Relaxed surfaces of GaSc3O6 (Ia-3)

Miller indices refer to the conventional cell with roughly a = 9.7 Å. A slab's termination, or an adsorbate's site, needn't be the most stable one. Unless it was free, the lattice is the bulk crystal's, which may come from another functional.

A (111) slab (16 Ga, 96 O and 48 Sc atoms), relaxed in PBEsol:
160
Lattice="13.6774 0 0 6.8387 11.845 0 0 0 25.2487" pbc="T T F"
O 13.666 1.82 7.468
O 8.421 10.945 7.468
O 18.946 10.925 7.468
O 3.466 1.798 7.78
O 10.387 2.103 7.78
O 6.663 7.944 7.78
O 6.62 2.005 7.868
O 8.631 4.731 7.868
O 5.265 5.109 7.868
O 11.644 4.764 8.02
O 17.408 7.702 8.02
O 11.981 11.225 8.02
Ga 0 0 8.12
Sc 8.542 2.706 8.225
Sc 4.911 3.094 8.225
Sc 7.063 6.045 8.225
Sc 10.618 0.148 8.349
Sc 1.658 2.575 8.349
Sc 8.24 9.122 8.349
Sc 12.169 2.803 8.521
Sc 18.842 9.137 8.521
Sc 10.021 11.749 8.521
Ga 6.693 0.216 8.6
Ga 10.144 5.689 8.6
Ga 3.679 5.941 8.6
Sc 13.3 5.755 8.784
Sc 15.721 8.641 8.784
Sc 12.011 9.294 8.784
O 15.101 6.676 8.865
O 11.908 7.274 8.865
O 14.023 9.74 8.865
O 8.564 0.61 8.96
O 3.085 4.123 8.96
O 8.867 7.111 8.96
O 13.952 3.831 9.244
O 10.019 9.692 9.244
O 17.061 10.167 9.244
O 1.546 0.926 9.44
O 12.103 0.876 9.44
O 6.867 10.044 9.44
O 5.314 3.011 10.221
O 8.413 3.097 10.221
O 6.789 5.738 10.221
O 6.512 0.095 10.54
O 10.339 5.593 10.54
O 3.664 6.158 10.54
O 11.828 3.26 10.684
O 18.617 8.613 10.684
O 10.587 11.817 10.684
O 13.338 5.889 10.794
O 15.585 8.607 10.794
O 12.109 9.194 10.794
Sc 8.294 1.127 11.021
Sc 3.668 4.099 11.021
Sc 8.554 6.619 11.021
Sc 15.338 6.563 11.011
Sc 11.692 7.126 11.011
Sc 14.003 10.001 11.011
Ga 6.839 3.948 11.242
Ga 13.631 3.894 11.223
Ga 10.234 9.938 11.223
Ga 17.166 9.858 11.223
Sc 1.965 0.813 11.423
Sc 11.991 1.296 11.423
Sc 6.56 9.737 11.423
Sc 5.086 1.295 11.468
Sc 10.013 3.757 11.468
Sc 5.418 6.793 11.468
O 13.949 1.983 11.694
O 8.42 10.618 11.694
O 18.663 11.089 11.694
O 15.467 4.615 11.76
O 9.941 7.987 11.76
O 15.624 11.087 11.76
O 9.985 1.731 12.017
O 3.345 2.333 12.017
O 7.186 7.782 12.017
O 6.876 2.192 12.217
O 5.299 4.794 12.217
O 8.341 4.859 12.217
O 12.175 6.986 13.032
O 15.217 7.051 13.032
O 13.64 9.653 13.032
O 13.33 4.063 13.232
O 17.171 9.512 13.232
O 10.531 10.114 13.232
O 4.892 0.758 13.489
O 10.575 3.858 13.489
O 5.049 7.23 13.489
O 1.853 0.756 13.555
O 12.096 1.227 13.555
O 6.567 9.862 13.555
Sc 13.956 2.108 13.826
Sc 15.099 5.052 13.781
Sc 10.503 8.088 13.781
Sc 8.525 10.549 13.826
Sc 15.431 10.55 13.781
Sc 18.551 11.032 13.826
Ga 10.282 1.907 14.026
Ga 3.35 1.987 14.026
Ga 13.677 7.897 14.006
Ga 6.885 7.951 14.026
Sc 6.514 1.844 14.238
Sc 8.824 4.719 14.238
Sc 11.962 5.226 14.227
Sc 5.179 5.282 14.238
Sc 16.848 7.746 14.227
Sc 12.223 10.718 14.227
O 8.407 2.651 14.454
O 4.931 3.238 14.454
O 7.178 5.956 14.454
O 9.929 0.028 14.564
O 1.899 3.232 14.564
O 8.688 8.585 14.564
O 16.852 5.687 14.709
O 10.177 6.252 14.709
O 14.004 11.75 14.709
O 13.727 6.107 15.028
O 12.103 8.748 15.028
O 15.202 8.834 15.028
O 13.649 1.801 15.809
O 18.971 10.919 15.809
O 8.413 10.969 15.809
O 3.455 1.678 16.005
O 10.497 2.153 16.005
O 6.564 8.014 16.005
O 11.649 4.734 16.289
O 17.431 7.722 16.289
O 11.952 11.235 16.289
O 6.493 2.105 16.384
O 8.608 4.571 16.384
O 5.415 5.169 16.384
Sc 8.505 2.551 16.465
Sc 4.795 3.204 16.465
Sc 7.216 6.09 16.465
Ga 16.837 5.904 16.649
Ga 10.372 6.156 16.649
Ga 13.823 11.629 16.649
Sc 10.496 0.096 16.727
Sc 1.674 2.708 16.727
Sc 8.347 9.042 16.727
Sc 12.276 2.723 16.9
Sc 18.858 9.27 16.9
Sc 9.898 11.697 16.9
Sc 13.453 5.8 17.023
Sc 15.605 8.751 17.023
Sc 11.974 9.139 17.023
Ga 0 0 17.129
O 8.535 0.62 17.229
O 3.109 4.143 17.229
O 8.873 7.081 17.229
O 15.251 6.736 17.381
O 11.885 7.114 17.381
O 13.896 9.84 17.381
O 13.853 3.901 17.469
O 10.129 9.742 17.469
O 17.05 10.047 17.469
O 1.57 0.92 17.781
O 12.096 0.9 17.781
O 6.85 10.025 17.781

A (332) slab (20 Ga, 120 O and 60 Sc atoms), relaxed in PBEsol with the first 82 atoms held:
200
Lattice="13.6774 0 0 0 16.0382 0 0 0 26.1466" pbc="T T F"
Sc 5.129 3.98 11.011
Sc 11.968 3.98 11.011
O 11.767 15.448 11.039
O 5.249 15.948 11.044
Sc 7.1 0.841 11.132
Sc 1.971 3.533 11.09
O 0.265 4.711 11.133
O 8.348 7.655 11.146
O 13.621 12.511 11.119
O 8.693 15.496 11.124
O 5.274 7.559 11.163
O 10.523 12.956 11.24
O 3.476 12.408 11.337
Ga 3.419 0.729 11.368
Ga 10.258 0.729 11.368
O 3.363 5.088 11.4
O 9.993 4.54 11.497
Sc 13.416 0.617 11.605
O 11.823 2.001 11.613
O 6.895 4.985 11.618
O 12.169 9.842 11.591
O 1.565 9.938 11.574
O 6.574 12.785 11.603
Sc 4.867 13.963 11.647
O 1.589 1.549 11.692
O 8.749 2.049 11.697
Sc 1.71 13.516 11.726
Sc 8.548 13.516 11.726
O 5.009 10.164 11.973
Sc 12.229 13.74 12.121
Sc 10.52 11.047 12.163
O 3.098 14.965 12.249
O 13.356 7.028 12.288
Ga 0 10.935 12.399
Ga 6.839 10.935 12.399
O 10.579 6.905 12.549
O 0.321 14.842 12.511
Sc 3.158 10.824 12.636
Sc 1.448 8.131 12.678
O 8.669 11.707 12.825
O 4.928 3.783 13.101
O 12.088 4.284 13.106
Sc 5.129 8.354 13.073
Sc 11.968 8.354 13.073
O 6.782 0.847 13.181
O 1.854 3.832 13.186
Sc 0.262 5.215 13.194
Sc 8.81 7.908 13.152
O 7.104 9.085 13.195
O 12.112 11.933 13.225
O 1.509 12.029 13.208
O 3.684 1.292 13.302
O 10.314 0.744 13.399
Ga 3.419 5.103 13.43
Ga 10.258 5.103 13.43
O 10.202 9.462 13.462
O 3.154 8.914 13.559
O 8.404 14.312 13.636
O 13.412 1.121 13.665
Sc 11.706 2.299 13.709
Sc 6.577 4.991 13.667
O 4.984 6.375 13.675
O 0.056 9.359 13.68
O 5.33 14.216 13.653
Sc 1.71 1.852 13.788
Sc 8.548 1.852 13.788
O 8.428 5.923 13.754
O 1.911 6.423 13.759
O 11.847 14.538 14.035
Sc 5.391 2.075 14.183
Sc 3.681 15.421 14.225
O 9.937 3.301 14.311
O 6.517 11.402 14.35
Ga 0 15.309 14.461
Ga 6.839 15.309 14.461
O 7.16 3.178 14.573
O 3.741 11.279 14.611
Sc 8.287 12.505 14.74
Sc 9.996 15.198 14.698
O 1.83 0.043 14.887
Sc 5.129 12.728 15.135
Sc 11.968 12.728 15.135
O 1.578 1.014 7.496
O 12.146 1.042 7.544
O 5.121 1.579 7.963
Sc 10.64 2.19 8.227
O 13.464 14.177 8.281
O 8.569 2.716 8.361
Sc 3.073 1.963 8.511
Ga 6.866 2.029 8.468
Ga 13.671 2.003 8.457
O 10.546 14.022 8.549
Sc 1.392 15.384 8.583
O 1.762 11.06 8.92
O 12.118 11.429 8.857
Sc 11.995 15.476 8.854
O 7.146 0.153 8.987
Sc 5.119 15.706 9.045
O 1.455 3.058 9.091
O 12.121 3.098 9.097
O 6.804 8.202 9.057
O 4.82 11.182 9.053
Sc 0.212 12.398 9.08
Sc 8.877 15.082 9.142
O 3.561 8.539 9.313
O 3.156 0.138 9.437
O 10.218 0.626 9.352
O 10.303 8.213 9.374
O 13.465 8.367 9.42
Ga 3.269 12.098 9.448
Ga 10.537 12.364 9.406
O 5.269 5.454 9.549
O 8.419 5.592 9.515
O 5.114 13.795 9.483
O 0.07 0.434 9.613
Sc 11.776 9.493 9.598
O 8.254 13.23 9.577
O 2.027 13.596 9.557
Sc 1.685 9.12 9.674
Sc 6.485 12.26 9.653
Sc 8.495 9.061 9.78
Sc 5.336 9.328 9.944
O 11.908 5.884 10.045
Ga 6.828 6.529 10.079
O 9.927 10.691 10.114
Sc 3.774 6.693 10.183
O 6.567 2.614 10.266
Ga 13.551 6.647 10.435
O 3.748 2.49 10.487
Sc 8.298 3.892 10.542
Sc 10.041 6.475 10.469
O 7.131 10.487 10.462
O 1.762 7.263 10.728
O 13.648 5.152 15.227
O 11.704 8.162 15.209
O 5.272 8.655 15.183
Sc 1.999 12.219 15.196
O 0.299 13.424 15.239
O 5.276 0.259 15.315
O 8.335 0.363 15.295
Sc 7.109 9.565 15.264
O 3.491 5.063 15.413
O 10.493 5.636 15.374
O 8.671 8.147 15.359
O 10.007 13.266 15.542
O 3.341 13.817 15.45
Ga 3.436 9.347 15.567
Ga 10.239 9.406 15.578
O 12.118 2.527 15.686
O 1.592 2.585 15.681
Sc 4.792 6.65 15.658
O 6.537 5.641 15.77
Sc 8.534 6.121 15.777
Sc 13.394 9.294 15.806
O 1.632 10.232 15.806
O 8.761 10.815 15.755
O 11.773 10.773 15.755
O 6.912 13.741 15.775
Sc 1.7 6.215 15.932
O 5.123 2.919 16.161
Sc 12.302 6.292 16.152
O 3.117 7.619 16.263
Sc 10.496 3.72 16.404
O 13.38 15.737 16.392
Ga 6.99 3.417 16.469
O 0.223 7.515 16.474
Sc 3.065 3.473 16.653
O 10.594 15.563 16.699
Ga 0.013 3.685 16.797
Sc 1.494 0.853 16.904
O 8.549 4.347 16.86
Sc 12.014 1.133 17.059
Sc 5.139 1.01 17.218
O 4.859 12.61 17.197
Sc 0.335 13.953 17.179
Sc 8.773 0.648 17.281
O 1.594 4.671 17.33
O 12.098 4.656 17.326
O 6.811 9.772 17.273
O 12.177 13.093 17.298
O 1.855 12.49 17.355
Ga 10.109 13.837 17.416
Ga 3.497 14.071 17.363
O 3.29 1.631 17.54
O 7.061 1.763 17.486
O 10.208 1.993 17.5
O 10.219 9.597 17.577
O 3.673 10.027 17.58
Sc 11.648 11.055 17.743
O 0.019 2.005 17.776
O 13.47 10.191 17.823
Sc 1.745 10.576 17.75
Sc 8.576 10.783 17.789
Sc 6.665 13.815 17.809
O 1.987 15.054 17.79
O 5.03 15.093 17.929
Sc 5.431 10.874 18.025
O 8.46 14.765 17.992
O 9.938 12.201 18.267
O 7.018 12.025 18.617
